Relaxed structures from a DFT study of these cases:
- Sn on In's site near the interface of amorphous Al2O3 on amorphous In3GaZn2O8
- Sn on In's site with added H near the interface of amorphous Al2O3 on amorphous In3GaZn2O8

They can include metastable forms and reference structures, such as a clean host or a free molecule. Learned potentials proposed many of the starting structures, and made any amorphous part.

A periodic cell (Al52Ga10HIn29O158SnZn20, charge +2), relaxed in r2SCAN:
271
Lattice="11 0 0 0 11 0 0 0 26.1985" pbc="T T T"
O 0.352 10.132 0.212
In 8.305 3.507 0.312
O 7.516 9.457 0.266
In 2.529 3.762 0.608
O 5.576 7.111 0.619
Zn 3.551 0.397 0.772
Zn 6.876 0.201 0.86
O 9.243 5.197 0.993
Ga 5.732 5.226 1.06
In 3.499 7.452 1.087
In 9.38 9.16 1.114
O 5.962 3.182 1.178
O 1.349 7.779 1.204
O 3.849 5.21 1.427
In 0.089 6.084 1.409
Zn 0.026 2.521 1.582
O 9.162 2.284 1.74
O 3.263 9.716 1.714
O 3.287 2.073 1.945
Zn 1.327 9.766 1.957
O 1.03 4.036 2.291
O 5.807 0.131 2.503
O 0.837 0.857 2.543
O 9.373 7.54 2.454
O 8.794 10.581 2.582
Zn 8.44 5.746 2.667
In 5.312 2.162 2.835
O 6.512 5.617 2.793
O 3.966 7.288 3.157
Ga 10.291 0.201 3.446
Zn 4.097 5.208 3.411
Ga 2.305 1.58 3.475
Zn 8.807 2.796 3.537
In 4.304 9.533 3.508
O 0.505 6.556 3.634
O 0.175 9.513 3.631
O 7.129 1.99 4.02
O 9.396 4.562 4.033
Zn 2.265 7.162 4.14
Ga 10.149 7.795 4.142
O 6.128 8.941 4.235
In 7.241 10.721 4.192
O 3.466 0.38 4.321
O 4.676 3.565 4.271
In 0.608 4.474 4.325
O 10.023 1.569 4.606
In 6.4 6.91 4.565
O 2.631 5.37 4.842
O 1.747 2.617 4.9
O 8.519 7.192 5.089
O 2.877 8.749 5.105
Zn 1.136 9.591 5.327
O 8.791 10.227 5.637
In 6.281 2.905 5.695
O 6.804 5.037 5.737
O 10.852 8.179 5.947
O 6.215 0.456 6.008
Zn 4.229 0.488 6.097
In 3.159 3.911 6.132
In 8.921 5.077 6.064
O 0.057 4.867 6.332
O 5.289 7.088 6.405
In 9.177 1.13 6.47
Zn 1.234 1.606 6.537
O 4.463 2.363 6.654
O 8.141 3.016 6.786
In 3.76 8.256 6.918
In 8.858 8.475 6.878
O 1.446 10.653 6.873
Zn 0.365 6.607 7.041
Zn 5.886 5.547 7.389
O 10.71 1.736 7.654
O 2.093 2.963 7.716
O 9.365 6.511 7.708
O 4.306 10.111 7.757
O 1.865 7.775 7.923
In 6.417 10.82 8.01
O 4.192 4.804 8.098
O 7.334 8.915 8.233
Ga 1 9.524 8.218
O 8.325 0.648 8.356
In 3.96 2.679 8.728
O 10.25 9.228 8.84
O 5.914 1.784 8.891
In 7.766 2.816 8.893
O 6.835 4.901 9.038
In 0.393 3.07 9.076
Zn 8.684 5.614 9.27
O 9.477 3.865 9.682
Zn 2.054 7.497 9.891
O 1.859 9.637 9.886
In 3.933 10.214 9.914
In 9.344 0.107 10.048
O 3.186 1.145 9.952
In 4.911 5.304 10.082
O 5.025 7.536 10.068
In 6.855 8.476 10.217
O 5.992 10.41 10.285
O 1.842 3.768 10.404
Ga 10.107 8.075 10.363
O 10.843 1.422 10.475
O 8.47 7.147 10.543
O 0.377 6.829 10.618
Zn 1.478 0.504 10.697
O 4.633 3.31 10.723
Zn 5.972 1.631 10.898
O 7.976 1.649 10.853
O 3.051 6.429 11.135
O 9.762 9.536 11.51
Ga 3.015 2.792 11.583
In 9.339 2.812 11.855
In 1.39 5.278 11.897
O 3.756 9.497 11.995
O 5.765 5.838 12.082
Sn 4.484 7.505 12.151
O 2.152 1.302 12.349
Zn 8.084 6.237 12.277
O 10.898 3.905 12.48
O 6.27 8.503 12.477
O 8.078 4.405 12.631
O 5.325 1.233 12.672
H 5.67 5.061 12.689
Zn 5.562 10.352 12.762
O 2.927 4.109 12.87
O 10.06 1.333 13.349
Ga 9.944 9.02 13.307
O 8.725 7.598 13.491
Ga 0.885 1.428 13.648
O 0.641 8.36 13.686
In 2.474 9.455 13.653
O 3.575 7.553 13.907
O 0.854 5.656 14.007
O 5.724 3.923 14.129
Ga 5.9 2.071 14.173
Al 10.972 4.174 14.206
Al 7.624 4.153 14.325
Zn 3.835 4.414 14.434
O 7.705 2.361 14.515
In 7.125 8.414 14.561
O 6.316 10.33 14.618
O 1.341 10.915 14.587
O 0.957 2.851 14.797
O 9.424 9.906 14.845
Al 0.723 7.083 14.936
O 9.449 4.452 15.068
In 9.177 1.049 15.259
O 7.308 5.685 15.334
O 3.082 9.338 15.687
Al 3.683 7.608 15.837
O 5.242 1.538 15.873
O 4.071 5.749 15.891
O 10.209 7.23 15.868
O 5.64 7.648 15.918
Al 8.98 5.943 15.999
O 1.956 6.871 16.138
Al 6.133 0.012 16.233
O 3.031 3.515 16.289
Al 9.764 8.935 16.333
Al 1.85 10.482 16.291
Al 5.791 5.817 16.386
Al 1.237 2.617 16.574
O 8.08 8.419 16.612
O 10.399 2.032 16.743
Al 2.372 5.184 16.691
O 7.802 0.354 16.774
O 2.087 1.109 16.874
O 0.296 9.688 16.939
Al 4.549 2.818 16.953
O 0.643 4.318 17.035
O 5.759 4.132 17.18
Al 9.771 3.553 17.435
O 5.495 9.819 17.366
Al 6.541 8.254 17.49
O 8.877 5.128 17.555
O 8.038 2.839 17.844
O 3.865 7.733 17.845
O 6.609 6.381 17.96
Al 7.259 4.41 18.134
O 2.596 10.214 18.195
Al 7.898 1.175 18.346
O 4.211 1.988 18.442
O 2.539 5.308 18.437
Al 4.105 9.383 18.355
Al 2.534 1.095 18.716
Al 0.832 9.596 18.683
O 1.422 2.566 18.754
Al 2.722 6.959 18.952
Al 1.11 4.371 19.099
O 6.461 0.566 19.192
O 10.189 3.48 19.223
O 1.323 7.975 19.162
O 6.819 8.537 19.242
O 10.149 9.081 19.287
O 9.321 0.849 19.361
O 0.808 0.204 19.543
Al 10.877 1.83 19.523
O 0.028 5.733 19.498
Al 7.202 6.804 19.692
O 7.486 4.723 19.883
Al 10.657 7.428 19.934
Al 5.056 1.516 19.962
Al 9.419 5.032 20.015
O 8.909 6.804 20.048
O 4.525 9.354 20.145
Al 6.371 9.975 20.318
Al 9.457 10.332 20.284
O 3.346 0.856 20.398
O 3.44 6.777 20.542
O 5.879 2.83 20.944
O 1.856 4.291 20.874
O 5.923 6.39 20.869
O 7.959 10.195 21.107
O 0.436 1.905 21.258
Al 6.096 4.64 21.312
Al 4.816 7.759 21.305
O 5.544 0.351 21.42
Al 0.939 0.192 21.466
Al 3.772 10.457 21.512
Al 2.942 5.488 21.627
O 0.136 7.43 21.647
O 2.052 9.821 21.556
O 9.76 4.669 21.728
O 10.402 10.402 21.748
O 6.161 8.766 21.971
Al 1.381 3.088 22.079
O 4.354 4.566 22.202
Al 6.421 1.694 22.273
Al 1.688 8.155 22.409
Al 0.139 5.765 22.565
O 3.623 8.294 22.584
O 8.114 2.149 22.696
Al 7.558 9.503 22.68
O 7.147 4.781 22.82
O 1.92 6.319 22.787
Al 8.706 3.878 22.91
O 2.77 2.389 22.975
O 0.69 4.067 23.308
O 3.943 10.893 23.337
O 0.98 0.424 23.447
Al 4.121 3.394 23.518
O 8.994 8.866 23.498
Al 10.461 9.996 23.451
O 7.018 10.983 23.649
O 5.561 2.36 23.694
Al 2.616 0.869 23.892
O 0.743 8.803 23.889
O 10.127 5.955 24
O 5.013 6.415 24.065
Al 8.34 1.227 24.246
Al 6.551 5.714 24.234
Al 4.117 7.865 24.209
Al 5.364 10.748 24.395
Al 9.296 7.375 24.492
O 9.788 0.291 24.583
O 9.278 3.499 24.559
O 7.577 7.061 24.842
O 5.357 9.044 24.835
Al 10.972 4.096 24.902
O 3.99 3.388 25.299
Al 0.464 0.713 25.367
O 2.797 8.028 25.356
O 2.289 0.758 25.578
Al 5.662 2.582 25.613
O 6.56 4.553 25.576
O 7.427 1.751 25.673
Al 1.008 8.448 25.658
O 0.349 2.462 25.824
Al 6.543 8.159 25.821
O 5.156 0.742 25.86
O 10.244 7.832 25.903
O 1.036 5.038 25.983

A periodic cell (Al52Ga10HIn29O158SnZn20, charge +2), relaxed in r2SCAN:
271
Lattice="11 0 0 0 11 0 0 0 26.1985" pbc="T T T"
O 7.535 9.48 0.247
O 0.331 10.073 0.209
In 8.235 3.518 0.399
In 2.548 3.747 0.629
O 5.541 7.159 0.619
Zn 6.932 0.242 0.804
Zn 3.604 0.337 0.767
O 9.225 5.18 1.007
Ga 5.724 5.27 1.038
In 3.469 7.452 1.1
In 9.395 9.125 1.07
O 5.977 3.197 1.152
O 1.32 7.738 1.171
O 3.848 5.216 1.415
In 0.083 6.04 1.409
Zn 0.046 2.444 1.613
O 9.182 2.238 1.708
O 3.27 9.674 1.731
O 3.293 2.042 1.903
Zn 1.335 9.724 1.946
O 1.04 3.986 2.279
O 5.837 0.115 2.429
O 9.429 7.503 2.397
O 0.854 0.799 2.547
O 8.839 10.536 2.564
Zn 8.444 5.745 2.693
In 5.321 2.129 2.784
O 6.514 5.624 2.756
O 3.961 7.258 3.168
Ga 2.327 1.548 3.444
Zn 4.101 5.18 3.402
Ga 10.314 0.124 3.482
Zn 8.867 2.751 3.518
In 4.292 9.476 3.543
O 0.552 6.519 3.621
O 0.216 9.453 3.61
O 7.158 1.988 3.922
O 9.429 4.525 4.01
Ga 10.18 7.751 4.097
In 7.259 10.714 4.118
O 4.676 3.519 4.222
Zn 2.306 7.124 4.241
O 6.141 8.946 4.235
O 3.532 0.382 4.263
In 0.625 4.445 4.319
In 6.375 6.897 4.534
O 10.046 1.524 4.606
O 2.632 5.3 4.825
O 1.756 2.574 4.87
O 8.514 7.139 4.993
O 2.936 8.719 5.18
Zn 1.17 9.498 5.319
In 6.323 2.882 5.612
O 8.825 10.187 5.559
O 6.826 4.992 5.676
O 10.83 8.116 5.891
Zn 4.29 0.523 6.017
O 6.334 0.531 5.961
In 8.93 5.04 6.032
In 3.161 3.841 6.107
O 0.07 4.818 6.342
O 5.167 6.953 6.271
In 9.134 1.063 6.45
Zn 1.174 1.548 6.471
O 4.537 2.377 6.64
O 8.151 2.975 6.756
In 8.848 8.429 6.783
O 1.296 10.629 6.822
Zn 0.372 6.57 7.04
In 3.832 8.258 7.057
Zn 5.832 5.473 7.29
O 10.655 1.755 7.599
O 9.327 6.477 7.637
O 4.293 10.321 7.601
O 2.111 2.837 7.678
O 1.746 7.765 7.87
O 7.141 8.824 7.923
In 6.393 10.827 7.965
O 4.149 4.722 8.08
Ga 0.895 9.473 8.158
O 8.304 0.59 8.376
In 3.964 2.582 8.698
In 7.756 2.793 8.836
O 10.148 9.219 8.801
O 6.807 4.862 8.934
O 5.909 1.73 8.963
In 0.374 3.061 8.981
Zn 8.64 5.627 9.224
O 4.296 8.007 9.156
O 9.46 3.881 9.644
In 6.517 8.133 9.737
Zn 2.308 7.551 9.821
O 1.757 9.722 9.796
In 3.866 10.12 9.761
O 3.227 1.13 10.047
In 4.813 5.255 9.999
In 9.295 0.083 10.101
O 1.816 3.726 10.332
Ga 10.159 8.08 10.331
O 5.975 10.123 10.264
O 8.501 7.223 10.397
O 10.783 1.466 10.463
Zn 1.406 0.465 10.643
O 0.559 6.941 10.598
O 4.621 3.324 10.774
O 7.955 1.706 10.869
Zn 5.986 1.85 10.966
O 3.249 6.355 11.143
O 5.977 6.639 11.096
Ga 2.951 2.685 11.522
O 9.868 9.547 11.517
In 9.362 2.938 11.734
In 1.422 5.296 11.745
O 3.665 9.293 11.908
Zn 7.876 6.411 12.126
O 2.044 1.224 12.326
Zn 5.471 10.281 12.257
O 10.782 4.186 12.445
O 7.874 4.512 12.548
Sn 4.533 7.33 12.454
O 5.341 1.144 12.651
O 2.761 3.97 12.823
H 5.61 4.966 12.797
O 6.043 8.587 12.897
Ga 9.912 8.968 13.297
O 9.965 1.508 13.377
O 5.18 5.568 13.421
O 8.612 7.637 13.469
Ga 0.812 1.404 13.646
In 2.434 9.463 13.606
O 0.605 8.332 13.692
O 3.325 7.501 14.015
O 1.133 5.619 14.141
Al 0.08 4.236 14.164
Ga 6.061 1.431 14.28
Al 7.887 4.24 14.27
Zn 3.439 4.896 14.262
O 7.527 2.527 14.531
In 7.136 8.658 14.638
O 1.266 10.897 14.578
O 0.942 2.847 14.758
O 9.379 9.931 14.824
O 6.492 10.68 14.838
O 9.529 4.585 14.961
Al 0.777 7.101 14.967
In 9.137 1.111 15.284
O 7.288 5.579 15.337
O 3.077 9.403 15.673
O 10.202 7.275 15.818
O 3.987 5.789 15.932
Al 3.617 7.665 15.914
O 5.62 7.677 15.913
O 5.249 1.589 15.986
Al 8.958 6.019 15.974
O 2.946 3.558 16.333
Al 5.745 5.849 16.325
O 1.895 6.952 16.292
Al 9.766 8.973 16.322
Al 1.829 10.519 16.28
Al 1.233 2.667 16.544
Al 6.188 0.142 16.564
O 8.071 8.434 16.622
O 10.373 2.105 16.713
Al 2.31 5.222 16.748
O 7.92 0.415 16.896
O 2.043 1.144 16.876
O 0.28 9.727 16.941
Al 4.481 2.899 16.959
O 0.6 4.353 17.031
O 5.724 4.179 17.129
O 5.478 9.801 17.408
Al 9.802 3.62 17.461
O 8.889 5.184 17.513
Al 6.51 8.233 17.501
O 8.042 2.926 17.851
O 6.598 6.391 17.933
O 3.846 7.758 17.878
Al 7.238 4.493 18.082
O 2.583 10.258 18.196
Al 7.945 1.297 18.431
Al 4.07 9.405 18.387
O 4.176 2.063 18.46
O 2.517 5.325 18.488
Al 2.518 1.145 18.722
Al 0.82 9.644 18.688
O 1.41 2.608 18.789
Al 2.687 6.986 18.978
O 6.425 0.633 19.079
O 10.195 3.525 19.233
Al 1.095 4.401 19.156
O 1.312 8.032 19.188
O 6.795 8.537 19.245
O 10.132 9.128 19.277
O 9.329 0.935 19.444
O 0.014 5.787 19.466
O 0.794 0.241 19.559
Al 10.889 1.882 19.575
Al 7.186 6.811 19.706
O 7.475 4.788 19.848
Al 10.64 7.473 19.933
Al 5.05 1.58 19.965
Al 9.408 5.078 19.991
O 8.897 6.847 20.05
O 4.505 9.38 20.154
Al 6.349 9.984 20.306
Al 9.461 10.375 20.289
O 3.336 0.902 20.398
O 3.404 6.81 20.572
O 1.815 4.334 20.924
O 5.897 6.413 20.876
O 5.906 2.861 20.955
O 7.942 10.232 21.064
O 0.438 1.928 21.295
Al 6.099 4.661 21.328
Al 4.798 7.783 21.327
O 5.566 0.395 21.353
Al 0.936 0.213 21.494
Al 3.769 10.508 21.49
O 0.12 7.458 21.646
O 2.055 9.847 21.55
O 9.811 4.666 21.658
Al 2.919 5.524 21.668
O 10.392 10.425 21.756
O 6.145 8.814 21.963
Al 1.356 3.118 22.121
O 4.339 4.59 22.206
Al 6.489 1.699 22.302
Al 1.674 8.181 22.406
Al 0.085 5.783 22.556
O 3.597 8.304 22.599
O 8.151 2.299 22.688
Al 7.532 9.592 22.663
O 7.155 4.867 22.827
O 1.862 6.331 22.824
O 2.748 2.428 23.014
Al 8.784 4.094 22.984
O 3.971 10.94 23.289
O 1 0.439 23.441
O 0.621 4.074 23.351
Al 4.124 3.417 23.519
O 8.946 8.909 23.485
Al 10.416 10.006 23.452
O 7.001 0.097 23.562
O 5.567 2.403 23.683
O 9.798 5.893 23.805
Al 2.636 0.875 23.89
O 0.717 8.825 23.874
O 4.965 6.44 24.067
Al 6.513 5.768 24.235
Al 4.103 7.908 24.223
Al 8.521 1.512 24.265
Al 9.207 7.385 24.438
Al 5.39 10.802 24.355
O 9.81 0.332 24.58
O 9.313 3.358 24.606
O 5.346 9.099 24.823
O 7.511 7.118 24.851
Al 0.034 3.873 24.975
O 3.986 3.395 25.3
Al 0.511 0.619 25.367
O 2.777 8.042 25.356
O 2.329 0.622 25.565
Al 5.662 2.591 25.589
O 6.558 4.603 25.57
Al 0.987 8.412 25.632
O 7.433 1.786 25.656
O 5.165 0.768 25.832
O 10.232 7.772 25.814
Al 6.51 8.215 25.834
O 0.447 2.349 25.86
O 0.994 4.971 25.975

A periodic cell (Al52Ga10HIn29O158SnZn20, charge +2), relaxed in r2SCAN:
271
Lattice="11 0 0 0 11 0 0 0 26.1985" pbc="T T T"
O 0.328 10.07 0.21
O 7.537 9.477 0.252
In 8.241 3.516 0.394
In 2.55 3.74 0.646
O 5.543 7.154 0.627
Zn 6.932 0.242 0.807
Zn 3.596 0.335 0.768
O 9.222 5.179 1.006
Ga 5.726 5.264 1.051
In 3.469 7.448 1.103
In 9.401 9.127 1.067
O 5.974 3.192 1.162
O 1.323 7.739 1.167
O 3.849 5.21 1.429
In 0.081 6.041 1.391
Zn 0.046 2.409 1.621
O 9.178 2.227 1.701
O 3.275 9.671 1.735
O 3.297 2.028 1.919
Zn 1.339 9.726 1.951
O 1.044 3.954 2.275
O 5.85 0.106 2.439
O 9.444 7.498 2.384
O 0.859 0.781 2.573
O 8.853 10.527 2.572
Zn 8.452 5.74 2.698
In 5.325 2.12 2.796
O 6.521 5.622 2.767
O 3.965 7.256 3.171
Zn 4.112 5.175 3.42
Ga 10.315 0.099 3.522
Ga 2.336 1.532 3.466
Zn 8.867 2.741 3.508
In 4.299 9.465 3.547
O 0.572 6.498 3.599
O 0.237 9.439 3.623
O 7.162 1.979 3.939
O 9.435 4.512 4.003
Ga 10.212 7.735 4.075
In 7.268 10.705 4.123
O 4.691 3.514 4.236
Zn 2.314 7.113 4.247
O 3.552 0.369 4.278
In 0.639 4.425 4.305
O 6.147 8.938 4.258
In 6.391 6.889 4.547
O 10.058 1.538 4.605
O 2.64 5.286 4.836
O 1.772 2.563 4.893
O 8.543 7.122 4.976
O 2.934 8.712 5.188
Zn 1.181 9.505 5.345
O 8.883 10.198 5.525
In 6.322 2.877 5.626
O 6.846 4.993 5.691
O 10.863 8.091 5.875
Zn 4.325 0.496 6.031
O 6.367 0.513 5.985
In 8.951 5.022 6.028
In 3.158 3.84 6.143
O 5.129 6.898 6.249
O 0.088 4.812 6.314
In 9.145 1.077 6.446
Zn 1.168 1.575 6.508
O 4.534 2.356 6.648
In 8.9 8.418 6.737
O 8.133 2.977 6.785
O 1.27 10.642 6.855
Zn 0.392 6.551 7.02
In 3.848 8.232 7.055
Zn 5.834 5.457 7.297
O 10.632 1.851 7.59
O 9.367 6.46 7.641
O 4.32 10.26 7.591
O 2.116 2.837 7.732
O 7.157 8.736 7.796
O 1.767 7.754 7.857
In 6.441 10.76 7.975
O 4.169 4.698 8.099
Ga 0.945 9.483 8.203
O 8.344 0.553 8.361
In 3.98 2.542 8.71
O 10.188 9.199 8.804
In 7.779 2.751 8.864
O 5.94 1.696 8.97
O 6.8 4.942 8.979
In 0.392 3.027 9.077
Zn 8.696 5.573 9.203
O 4.363 7.93 9.189
In 6.537 8.008 9.6
O 9.444 3.835 9.699
Zn 2.208 7.493 9.772
O 1.853 9.639 9.838
In 3.988 10.089 9.778
O 3.297 1.043 10.01
In 4.826 5.21 10.035
In 9.328 0.068 10.093
O 6.093 10.014 10.147
Ga 10.129 8.063 10.318
O 10.87 1.373 10.437
O 1.839 3.767 10.398
O 8.459 7.199 10.378
O 0.484 6.886 10.611
Zn 1.527 0.462 10.651
O 4.618 3.278 10.746
O 7.958 1.631 10.872
Zn 5.96 1.706 10.961
O 3.177 6.384 11.093
O 5.93 6.603 11.245
O 9.863 9.53 11.497
Ga 2.992 2.8 11.607
In 1.363 5.303 11.848
In 9.269 2.861 11.855
O 3.755 9.47 12.017
Zn 8 6.297 12.091
Sn 4.412 7.518 12.212
O 2.13 1.306 12.338
H 6.899 8.521 12.27
O 10.851 3.936 12.446
O 7.968 4.496 12.563
O 5.279 1.311 12.717
O 6.119 8.624 12.834
O 2.899 4.157 12.856
Zn 5.37 10.466 12.962
O 10.019 1.338 13.328
O 8.556 7.727 13.339
Ga 9.908 9.035 13.284
Ga 0.842 1.439 13.615
In 2.399 9.466 13.647
O 0.595 8.373 13.7
O 3.518 7.515 13.932
O 0.836 5.685 13.973
Ga 5.885 2.128 14.239
O 5.694 3.964 14.235
Al 10.955 4.201 14.171
Al 7.554 4.24 14.27
Zn 3.838 4.498 14.403
O 7.703 2.429 14.452
O 1.306 10.941 14.587
O 6.292 10.441 14.711
O 0.939 2.872 14.752
In 7.215 8.554 14.756
Al 0.691 7.089 14.933
O 9.355 9.892 14.85
O 9.417 4.497 14.992
In 9.134 1.096 15.243
O 7.298 5.754 15.334
O 3.069 9.366 15.656
O 10.145 7.263 15.817
O 5.226 1.6 15.929
O 4.056 5.799 15.916
Al 3.662 7.64 15.886
Al 8.974 5.927 15.98
O 5.635 7.704 15.96
O 1.919 6.901 16.142
Al 6.107 0.092 16.334
O 3.008 3.558 16.276
Al 1.851 10.521 16.293
Al 5.784 5.862 16.397
Al 9.77 8.968 16.369
Al 1.226 2.654 16.53
O 10.384 2.065 16.704
Al 2.342 5.213 16.693
O 8.086 8.508 16.73
O 7.803 0.412 16.789
O 2.078 1.154 16.864
O 0.301 9.713 16.933
Al 4.523 2.894 16.976
O 0.62 4.346 16.99
O 5.746 4.189 17.206
Al 9.769 3.567 17.438
O 5.472 9.852 17.413
O 8.876 5.145 17.541
Al 6.514 8.281 17.553
O 8.032 2.879 17.851
O 3.831 7.768 17.859
O 6.609 6.42 17.977
Al 7.251 4.448 18.143
O 2.586 10.256 18.174
Al 7.9 1.224 18.367
O 2.518 5.33 18.44
Al 4.078 9.413 18.39
O 4.196 2.056 18.463
Al 2.53 1.148 18.718
Al 0.83 9.636 18.687
O 1.414 2.604 18.759
Al 2.701 6.977 18.975
Al 1.1 4.396 19.122
O 6.446 0.613 19.168
O 10.196 3.508 19.207
O 1.319 8.017 19.166
O 6.788 8.556 19.29
O 10.14 9.115 19.265
O 9.325 0.885 19.363
O 0.018 5.776 19.445
O 0.807 0.237 19.541
Al 10.879 1.861 19.54
Al 7.193 6.821 19.725
O 7.487 4.77 19.884
Al 10.647 7.46 19.924
Al 5.059 1.572 19.982
Al 9.418 5.064 19.982
O 8.907 6.837 20.045
O 4.499 9.382 20.16
Al 6.349 10.016 20.33
Al 9.449 10.36 20.276
O 3.335 0.898 20.394
O 3.417 6.796 20.563
O 1.825 4.328 20.901
O 5.908 6.414 20.895
O 5.897 2.862 20.97
O 7.947 10.238 21.09
O 0.433 1.924 21.266
Al 6.102 4.659 21.347
Al 4.805 7.786 21.33
O 5.542 0.397 21.396
Al 0.937 0.212 21.479
O 2.054 9.842 21.543
Al 3.766 10.508 21.5
O 9.822 4.655 21.649
O 0.128 7.451 21.634
Al 2.922 5.517 21.663
O 10.397 10.418 21.736
O 6.138 8.822 21.984
Al 1.352 3.114 22.1
O 4.337 4.59 22.217
Al 6.484 1.705 22.314
Al 1.676 8.176 22.405
Al 0.086 5.777 22.55
O 3.593 8.293 22.597
O 8.148 2.298 22.692
Al 7.53 9.591 22.682
O 7.159 4.864 22.84
O 1.861 6.322 22.817
O 2.743 2.423 23.005
Al 8.792 4.095 22.985
O 0.623 4.063 23.343
O 3.955 10.926 23.306
O 0.993 0.439 23.429
Al 10.42 10.006 23.437
Al 4.115 3.413 23.527
O 8.952 8.905 23.485
O 7.003 0.097 23.582
O 5.561 2.402 23.695
O 9.793 5.891 23.791
Al 2.626 0.874 23.89
O 0.719 8.824 23.869
O 4.969 6.44 24.076
Al 6.516 5.764 24.246
Al 4.106 7.907 24.224
Al 8.511 1.5 24.265
Al 9.209 7.381 24.436
Al 5.383 10.801 24.363
O 9.807 0.324 24.573
O 9.318 3.356 24.605
O 5.347 9.097 24.831
O 7.515 7.115 24.858
Al 0.044 3.855 24.972
O 3.976 3.387 25.308
Al 0.503 0.61 25.365
O 2.779 8.039 25.355
O 2.32 0.614 25.564
Al 5.659 2.59 25.599
O 6.554 4.599 25.58
Al 0.991 8.411 25.629
O 7.431 1.786 25.659
O 5.162 0.766 25.841
O 10.24 7.763 25.81
Al 6.511 8.212 25.841
O 0.441 2.335 25.863
O 0.997 4.958 25.973
